Relaxed structures: amorphous Sb40P9Se51

A learned potential made each cell by melting and quenching, and DFT then relaxed it at 0 K.

A cell of the glass, with its volume free (P9Sb39Se50), relaxed in r2SCAN+rVV10:
98
Lattice="14.3957 0 0 0 14.3957 0 0 0 14.3957" pbc="T T T"
Se 1.409 8.729 0.017
P 7.92 4.356 0.057
Se 9.002 1.357 0.229
Se 7.806 11.36 0.187
Se 2.804 1.324 0.502
Se 3.695 12.134 0.454
Se 12.856 2.165 0.583
P 6.121 3.26 0.656
Se 12.112 6.273 0.706
P 6.825 1.08 0.827
Sb 14.005 4.479 0.93
Sb 6.635 6.529 0.874
Se 3.457 5.579 1.116
Se 8.899 7.841 1.182
Sb 13.768 11.923 1.255
Se 5.205 9.226 1.775
Sb 8.695 12.733 2.23
Se 12.387 13.843 2.468
Sb 3.054 7.808 2.574
Se 10.24 10.74 2.841
P 6.373 3.375 2.868
Sb 13.404 8.629 2.871
P 7.214 1.332 3.028
Sb 1.204 12.78 3.263
Se 7.645 4.97 3.463
Se 2.559 10.592 3.797
Se 4.359 3.243 3.862
Sb 6.766 9.508 3.862
Se 6.707 12.131 3.858
Se 0.447 6.798 3.989
Sb 10.75 7.844 4.003
Sb 5.009 0.709 4.247
Se 11.346 5.308 4.307
Sb 11.72 12.211 4.402
Se 4.412 6.771 4.579
Sb 0.166 10.594 4.879
Sb 11.52 1.409 5.306
Se 14.267 3.349 5.422
Se 9.88 13.722 5.455
Sb 13.332 5.714 5.921
Sb 4.671 9.014 5.862
Se 13.625 14.312 5.987
Se 8.273 7.069 6.224
Se 11.66 8.903 6.2
Se 6.331 1.371 6.369
Sb 9.364 4.369 6.884
Se 2.525 1.973 7.333
Sb 6.452 13.25 7.276
Se 2.575 6.064 7.383
Sb 2.303 13.795 7.378
Sb 4.972 4.885 7.552
Se 11.119 2.338 7.672
Sb 6.227 7.492 7.771
Se 1.637 10.034 7.843
Se 7.578 10.637 7.769
Sb 14.146 2.378 7.873
Sb 13.197 12.527 7.942
Sb 9.989 8.148 8.079
Sb 14.242 8.172 8.443
Se 10.87 5.732 8.485
Se 7.714 3.554 8.762
P 9.715 12.509 8.961
Se 8.17 14.2 9.031
Se 4.312 13.331 9.075
Se 13.847 4.58 9.27
Se 0.669 13.597 9.399
Se 12.264 9.35 9.593
Se 11.581 13.783 9.57
Sb 4.39 1.64 9.725
Sb 1.894 5.288 9.765
Sb 3.092 9.064 9.795
Se 4.886 5.009 10.203
Sb 7.672 9.74 10.162
Sb 7.471 5.556 10.599
P 1.136 7.606 10.593
P 9.52 11.461 10.911
Se 2.193 1.957 11.024
Se 2.232 10.955 11.382
Se 6.058 11.375 11.409
Se 10.993 3.089 11.702
Sb 12.031 11.559 11.791
Se 10.115 6.765 11.894
Sb 8.738 1.886 11.982
Se 5.37 0.871 12.148
Sb 12.653 1.24 12.532
P 7.141 3.85 12.477
Sb 7.981 12.887 12.487
Se 6.371 7.39 12.735
Sb 12.47 7.488 12.792
Se 0.608 4.833 12.953
Sb 3.855 2.837 13.055
Sb 8.779 8.649 13.137
Sb 2.699 13.798 13.13
Se 11.014 13.609 13.241
Sb 2.499 6.615 13.312
Sb 3.617 10.026 13.367
Se 0.107 13.129 13.491
Se 11.555 9.772 13.789

A cell of the glass, with its volume free (P9Sb41Se52), relaxed in r2SCAN+rVV10:
102
Lattice="14.5096 0 0 0 14.5096 0 0 0 14.5096" pbc="T T T"
Se 13.415 3.598 0.059
Se 11.139 9.986 0.061
Se 7.448 10.413 0.282
Se 3.015 9.987 0.435
Sb 1.081 11.66 0.565
Sb 13.104 1.045 0.879
Se 11.375 6.598 0.943
Se 10.606 1.963 1.031
Sb 8.784 8.404 1.424
Sb 13.303 8.25 1.494
Se 2.54 13.633 1.502
Se 6.726 1.706 1.691
Sb 4.865 12.398 1.74
Sb 6.693 4.958 1.871
Se 11.86 12.93 2.043
Se 2.927 2.96 2.091
Se 6.336 7.56 2.1
Sb 9.443 14.104 2.294
Sb 12.399 4.774 2.459
Se 0.117 6.127 2.56
Se 13.863 1.756 3.279
Se 8.782 4.688 3.384
Sb 4.143 4.88 3.401
Sb 5.742 0.094 3.522
Se 9.585 9.199 3.818
Sb 12.23 9.808 3.795
Se 0.783 9.944 4.083
Sb 3.21 1.395 4.163
Se 10.05 1.216 4.273
Se 8.333 12.4 4.274
Sb 12.918 14.294 4.736
P 11.583 6.185 4.895
Sb 5.818 9.803 4.925
Se 0.884 13.479 5.02
Se 4.817 3.199 5.23
Sb 0.912 7.48 5.233
Sb 9.051 6.537 5.345
Se 4.12 11.759 5.293
P 12.78 7.873 5.448
Se 4.577 7.524 5.563
Sb 9.556 13.821 6.017
Se 0.267 4.577 6.145
Sb 0.729 11.26 6.401
Sb 12.151 4.324 6.605
P 8.817 4.279 6.785
Se 12.676 11.25 6.928
Se 12.82 1.063 7.027
Se 7.579 0.669 7.078
P 6.741 4.822 7.314
Sb 0.865 1.225 7.395
Se 6.646 9.821 7.41
Sb 9.13 10.611 7.472
Sb 5.577 12.68 7.468
Se 1.056 8.327 7.695
Se 4.173 0.426 7.898
Se 9.966 8.227 7.947
Se 3.363 5.04 8.028
Sb 12.649 8.685 7.962
Sb 4.36 7.457 8.192
Sb 0.694 5.408 8.635
Se 12.273 5.815 8.7
P 6.746 6.512 8.847
Se 3.617 11.295 8.883
P 7.078 3.432 9.03
P 9.154 4.357 8.977
Se 10.555 2.547 9.104
Se 0.6 13.765 9.115
Se 0.527 2.837 9.501
Se 10.283 13.504 9.504
Sb 8.269 0.557 9.655
Sb 3.034 13.816 9.932
Se 6.672 12.935 10.236
P 6.204 4.966 10.336
Sb 8.799 11.419 10.294
Sb 3.248 2.357 10.934
Sb 3.642 5.275 11.036
Se 6.478 9.341 11.022
Sb 0.25 10.669 11.034
Se 12.119 11.189 11.022
Sb 12.135 3.458 11.098
Se 2.859 8.594 11.124
Sb 4.376 10.764 11.388
Se 0.884 5.522 11.976
Se 12.167 0.988 12.144
Se 5.727 1.896 12.067
Se 13.036 7.617 12.127
Sb 10.905 9.123 12.086
Se 10.187 4.247 12.537
Se 1.103 12.587 12.572
Sb 7.046 4.61 12.865
Sb 9.797 1.449 13.05
Se 1.775 1.89 13.003
Se 8.17 7.029 13.109
P 14.267 9.256 13.106
Sb 1.946 7.959 13.496
Se 9.464 13.227 13.497
Se 4.616 5.355 13.613
Sb 6.095 8.487 13.648
Sb 11.85 12.457 13.843
Se 5.809 13.255 14.003
Sb 1.443 4.222 14.168
Sb 4.802 1.107 14.41

A cell of the glass, with its volume free (P9Sb39Se50), relaxed in r2SCAN+rVV10:
98
Lattice="14.2622 0 0 0 14.2622 0 0 0 14.2622" pbc="T T T"
Se 10.782 0.761 0.078
Sb 8.668 6.923 0.079
Se 10.807 11.061 0.373
Sb 1.857 3.465 0.49
Se 4.197 9.33 0.474
P 5.038 12.937 0.745
Se 11.913 4.445 0.941
P 8.125 13.248 1.118
P 5.189 0.791 1.329
P 7.382 1.047 1.352
Sb 8.851 4.333 1.437
Sb 12.573 2.014 1.863
Se 11.92 7.887 1.888
Sb 12.844 10.352 1.892
P 6.567 11.952 1.976
Sb 2.916 12.108 1.964
Se 6.308 4.119 2.423
P 7.911 7.41 2.485
Sb 1.755 0.438 2.598
Sb 10.306 13.434 2.649
Sb 5.306 6.954 2.945
Se 8.632 9.41 3.153
P 6.259 0.851 3.264
Sb 0.16 5.956 3.346
Se 10.475 1.727 3.476
P 9.172 5.942 3.471
Se 13.934 13.444 3.476
P 6.226 13.008 3.84
Se 5.035 9.383 4.035
Se 13.933 3.321 4.099
Se 2.538 6.125 4.089
Se 0.875 9.453 4.122
Sb 10.781 8.234 4.2
Se 11.693 10.843 4.158
Se 3.044 0.745 4.811
Sb 7.438 4.171 4.905
Sb 8.546 12.592 4.918
Sb 3.666 3.324 5.062
Se 5.92 6.229 5.399
Sb 3.057 11.913 5.38
Sb 11.912 4.299 5.509
Sb 0.204 11.611 5.541
Se 13.224 6.561 5.625
Sb 3.018 9.031 5.62
Se 8.713 0.652 5.965
Se 5.67 2.779 6.6
Se 8.574 9.207 6.94
Se 1.975 3.423 7.08
Sb 6.426 10.942 7.104
Se 0.113 0.154 7.362
Se 9.006 5.267 7.435
Se 3.976 12.895 7.611
Se 11.331 11.768 7.661
Sb 11.756 0.983 7.832
Se 12.506 3.555 7.927
Sb 2.408 5.744 8.006
Sb 7.223 0.405 8.104
Sb 7.328 7.117 8.086
Se 0.553 9.979 8.056
Se 11.56 7.905 8.336
Se 5.023 9.291 8.62
Se 7.805 12.195 8.94
Se 9.199 1.902 8.981
Sb 10.03 10.006 9.17
Sb 13.438 11.872 9.213
Sb 3.184 11.098 9.414
Sb 0.682 1.328 9.613
Se 4.575 5.634 9.576
Se 4.053 1.474 9.727
Sb 10.388 5.853 9.767
Sb 5.943 3.289 9.928
Se 0.944 5.176 10.142
Sb 13.539 8.114 10.285
Se 12.444 0.844 10.366
Se 8.444 7.448 10.468
Se 1.454 13.411 10.849
Se 12.394 10.295 11.158
Se 4.899 12.094 11.215
Se 1.921 8.921 11.54
Sb 9.536 1.644 11.609
Se 9.789 12.783 11.564
Sb 3.684 0.029 11.91
Se 6.977 1.121 11.892
Sb 2.783 5.93 11.85
Se 9.12 4.248 12.075
Se 11.935 6.934 12.167
Sb 5.493 8.921 12.499
Se 3.546 3.455 12.791
Sb 6.522 3.757 12.766
Sb 12.922 4.4 12.771
Sb 7.484 12.502 12.893
Se 7.798 9.883 13.213
Sb 11.859 12.942 13.179
Se 0.242 1.977 13.496
Se 6.149 6.556 13.671
Se 0.718 5.763 13.79
Sb 1.672 9.425 14.038
Se 1.467 12.042 14.031

A cell of the glass, with its volume free (P9Sb41Se52), relaxed in r2SCAN+rVV10:
102
Lattice="14.4768 0 0 0 14.4768 0 0 0 14.4768" pbc="T T T"
Sb 13.856 11.237 0.019
Se 9.204 13.205 0.148
Sb 1.691 7.614 0.158
Se 0.635 3.081 0.309
Se 9.472 2.871 0.461
Se 7.67 9.749 0.531
Sb 3.414 11.818 0.623
Se 13.939 6.723 1.052
Se 11.556 10.149 1.185
Se 13.558 13.477 1.332
Sb 5.16 8.513 1.507
Sb 8.189 4.869 1.567
Se 10.195 6.57 1.598
Sb 7.261 12.211 1.576
Se 6.842 0.763 1.917
Se 2.941 14.078 1.923
Se 1.023 10.331 2.003
Se 3.228 6.709 2.165
Se 3.774 2.813 2.542
Sb 11.062 12.72 2.587
Sb 8.932 9.021 2.934
Sb 0.413 5.224 2.978
Se 12.632 4.059 3.361
Se 6.684 7.602 3.436
Sb 4.746 0.612 3.586
Se 8.918 3.545 3.665
Se 10.729 0.735 3.756
Se 8.696 11.648 3.836
Sb 0.423 12.295 3.771
Sb 11.032 5.966 4.102
P 12.679 8.024 4.131
Se 14.282 1.042 4.351
Sb 4.363 4.504 4.431
Sb 2.112 8.757 4.404
Se 4.395 10.747 4.372
Se 12.501 11.761 4.637
P 0.013 7.048 4.832
Sb 8.679 0.421 5.4
Sb 2.054 1.337 5.62
Se 5.971 2.848 5.75
Se 9.216 8.338 5.694
Se 2.21 3.953 5.808
Sb 7.968 4.595 5.825
Se 0.957 10.639 5.933
Sb 12.383 0.183 6.025
Se 3.421 7.326 6.213
Sb 5.462 8.985 6.23
Sb 11.673 8.772 6.405
Sb 3.385 12.062 6.422
Se 5.832 13.531 6.434
Se 11.901 2.744 6.896
P 9.74 13.09 6.981
Sb 14.279 6.051 7.301
Se 11.723 6.254 7.262
Sb 9.353 2.505 7.408
Sb 7.448 11.815 7.452
Se 14.149 13.69 7.911
Sb 4.431 1.559 7.992
Se 6.233 6.976 8.22
Se 4.324 10.374 8.167
Sb 0.771 1.455 8.251
Se 0.043 8.422 8.297
Se 10.221 14.238 8.908
P 4.334 3.95 9.048
P 6.544 3.867 9.04
Sb 8.591 7.822 8.99
P 6.64 1.612 9.348
Se 2.683 0.614 9.818
Se 1.33 11.271 9.813
Se 6.723 12.59 9.83
Se 9.774 10.662 9.86
Se 9.597 5.622 10.015
Sb 12.367 10.993 10.028
Sb 12.609 2.149 10.151
Sb 2.059 8.844 10.394
Sb 12.627 8.088 10.559
Sb 5.354 6.854 10.813
Sb 9.023 12.981 10.861
Se 13.594 4.463 11.023
P 5.46 1.408 11.199
P 4.511 3.463 11.241
P 6.468 4.54 11.196
Se 7.477 8.379 11.34
Se 10.318 2.255 11.376
Sb 3.29 12.145 11.363
Se 13.933 0.878 12.177
Sb 1.148 3.209 12.215
Se 0.129 8.65 12.205
Se 3.823 9.785 12.315
Se 12.088 12.223 12.335
Sb 9.219 6.415 12.458
Se 7.154 1.629 12.717
Se 2.416 5.741 12.783
Se 11.194 8.018 12.898
Sb 11.114 3.941 13.214
Se 1.724 12.883 13.398
Sb 10.051 10.808 13.598
Se 5.528 12.764 13.588
Se 5.83 6.826 13.911
Sb 4.422 4.718 14.153
Sb 5.249 0.782 14.319
Sb 12.884 1.838 14.389

A cell of the glass, with its volume free (P9Sb39Se50), relaxed in r2SCAN+rVV10:
98
Lattice="14.3451 0 0 0 14.3451 0 0 0 14.3451" pbc="T T T"
Se 11.913 0.353 0.098
Se 13.24 9.34 0.092
Sb 6.951 10.361 0.142
Se 4.832 2.638 0.151
Se 2.38 11.268 0.273
Se 8.225 0.44 0.381
Sb 6.224 6.634 0.428
Se 9.782 11.463 0.887
Sb 2.35 2.519 1.065
Se 8.222 8.134 1.082
Sb 4.098 12.98 1.383
Sb 0.433 13.345 1.562
Se 1.07 6.45 1.938
Sb 10.185 13.93 1.871
Sb 13.396 4.663 2.172
Sb 9.142 5.045 2.487
Sb 13.828 8.444 2.455
Se 5.49 11.006 2.535
Se 11.859 6.697 2.566
Se 13.799 1.22 2.666
Se 6.886 3.835 2.724
Sb 10.845 10.085 2.795
Se 10.779 3.025 2.96
Se 5.982 0.516 3.075
Se 2.324 13.194 3.36
Se 12.296 12.028 3.684
Sb 7.336 12.661 3.71
Se 4.467 6.755 3.844
Se 3.791 3.086 4.354
Se 2.385 9.773 4.49
Se 9.076 10.26 4.748
Sb 0.695 1.473 4.914
Sb 2.22 5.803 4.91
Se 13.856 3.931 5.062
Sb 5.921 4.402 5.075
Sb 4.665 0.661 5.292
Sb 4.78 8.942 5.268
Se 9.509 14.225 5.418
Sb 11.332 3.181 5.512
P 13.769 7.668 5.525
P 10.721 5.713 5.805
P 1.553 8.179 5.816
Sb 10.781 11.922 5.952
Se 6.16 12.401 5.979
Se 13.226 0.196 6.234
P 6.664 1.991 6.271
P 12.401 9.335 6.273
Se 8.706 5.298 6.872
Sb 7.778 7.791 7.12
Se 2.174 12.689 7.199
Se 3.278 5.463 7.257
P 14.029 6.383 7.302
Se 13.789 10.687 7.399
Sb 7.877 14.305 7.443
P 11.936 5.946 7.682
Sb 3.516 7.972 7.806
P 11.605 8.085 7.974
Se 5.651 2.713 8.172
Se 9.091 11.601 8.389
Sb 0.234 13.977 8.429
Se 1.589 1.829 8.576
Se 9.515 1.87 8.616
Se 5.968 7.025 8.83
Sb 3.898 13.48 8.945
Se 4.971 11.106 9.266
Sb 13.757 8.639 9.359
Sb 9.518 8.733 9.405
Sb 7.683 3.232 9.779
Sb 11.151 12.342 9.87
Sb 14.07 4.828 10.199
Se 9.903 6.385 10.612
Se 3.905 3.536 10.836
Sb 7.025 12.107 10.786
Sb 11.573 3.524 10.899
Se 11.802 10.057 10.917
Se 2.789 6.861 11.05
Se 2.281 13.335 11.023
Se 12.857 1.257 11.166
Sb 1.009 2.367 11.229
Sb 5.285 8.299 11.335
Se 7.083 1.245 11.412
P 13.454 6.969 11.517
Se 0.83 10.271 11.509
Se 7.72 9.748 11.771
Sb 3.293 11.16 12.13
Se 9.762 12.689 12.057
Sb 4.578 1.316 12.236
Se 6.537 6.148 12.2
Sb 11.188 7.243 12.744
Sb 9.915 0.872 12.806
Sb 3.631 5.151 12.83
Sb 0.87 8.171 13.026
Se 5.643 12.709 13.023
Se 1.189 4.109 13.66
Sb 11.66 4.556 13.689
Se 1.795 0.374 14.08
Se 4.737 8.723 14.162
Se 9.123 4.271 14.324

A cell of the glass, with its volume free (P9Sb41Se52), relaxed in r2SCAN+rVV10:
102
Lattice="14.4835 0 0 0 14.4835 0 0 0 14.4835" pbc="T T T"
Sb 1.328 2.609 0.127
Sb 9.702 3.933 0.19
Se 8.41 9.75 0.309
Se 6.483 13.067 0.363
Sb 1.499 10.661 0.835
Se 12.129 10.369 0.942
Se 3.657 1.989 1.194
Se 12.067 3.972 1.425
Se 2.806 5.941 1.696
Sb 5.125 4.911 2.099
Se 6.398 7.306 2.101
Se 3.466 9.556 2.152
Se 8.124 2.887 2.314
Se 9.989 6.765 2.295
Se 9.762 12.903 2.369
Sb 13.402 1.651 2.454
Se 13.613 7.186 2.703
Sb 7.699 14.329 2.966
Sb 12.078 9.189 3.326
Se 14.472 3.792 3.541
Se 1.145 0.246 3.602
Sb 11.849 5.409 3.576
Sb 6.338 10.074 3.606
Sb 8.052 6.81 4.024
Sb 1.979 6.358 4.204
Se 14.231 10.529 4.173
Sb 4.1 13.285 4.336
Se 4.883 1.286 4.442
P 9.116 2.911 4.379
Se 11.838 1.33 4.508
Sb 2.011 2.469 4.568
Se 8.597 9.302 4.646
Sb 2.564 9.316 4.693
Se 6.625 12.514 4.85
Sb 12.958 13.485 4.854
P 8.862 0.809 5.117
Se 4.233 5.257 5.068
P 7.331 3.771 5.455
Se 5.025 9.034 5.643
Se 10.979 11.832 5.675
Sb 6.699 1.448 6.355
Se 12.475 7.958 6.44
Se 3.296 12.697 6.717
Se 10.225 5.378 6.825
Sb 13.693 10.252 6.776
Se 1.131 5.742 7.03
Se 1.18 2.066 7.076
Sb 13.676 3.782 7.222
P 8.13 4.563 7.4
Sb 4.585 6.233 7.416
P 7.142 6.573 7.379
Se 1.551 9.313 7.579
Sb 10.092 7.962 7.659
Sb 9.762 12.938 7.708
Sb 13.903 14.173 7.661
Sb 6.845 10.506 7.771
Se 11.999 1.425 7.948
Sb 4.013 0.075 8.416
Se 5.031 3.789 8.374
P 12.017 12.858 8.937
Sb 0.368 7.249 8.97
Se 9.161 10.787 9.037
Se 6.489 14.102 9.176
Se 7.148 6.841 9.643
Se 13.698 4.422 9.772
Sb 5.074 9.961 9.789
Sb 9.737 2.189 9.9
P 12.606 10.931 9.883
Se 11.161 7.636 10.045
Se 3.312 12.869 10.28
Se 2.498 6.716 10.37
Se 0.213 11.747 10.427
Sb 1.677 3.532 10.514
Se 0.557 1.193 10.736
Sb 5.759 4.631 10.706
Se 9.38 14.194 10.737
Sb 9.68 5.574 10.798
P 11.611 13.743 10.936
Sb 5.449 13.673 11.543
Se 7.791 3.129 11.556
Se 4.209 1.957 11.702
Se 6.497 11.044 11.671
P 11.519 11.643 11.734
Sb 2.644 8.941 11.865
Sb 11.881 2.302 11.979
Se 13.57 8.472 12.348
Sb 9.488 9.074 12.433
Se 11.531 4.858 12.593
Se 8.413 6.713 12.788
Sb 1.617 0.306 12.909
Se 1.485 4.53 12.924
Se 4.77 7.955 12.918
Sb 13.822 11.653 12.982
Se 3.147 11.611 13.472
Se 10.272 1.509 13.922
Sb 5.594 2.143 13.913
Se 13.688 14.089 13.877
Se 5.849 4.718 14.079
Sb 1.035 8.001 14.068
Sb 11.686 8.134 14.098
Sb 5.426 10.281 14.089
Sb 8.891 12.34 14.453
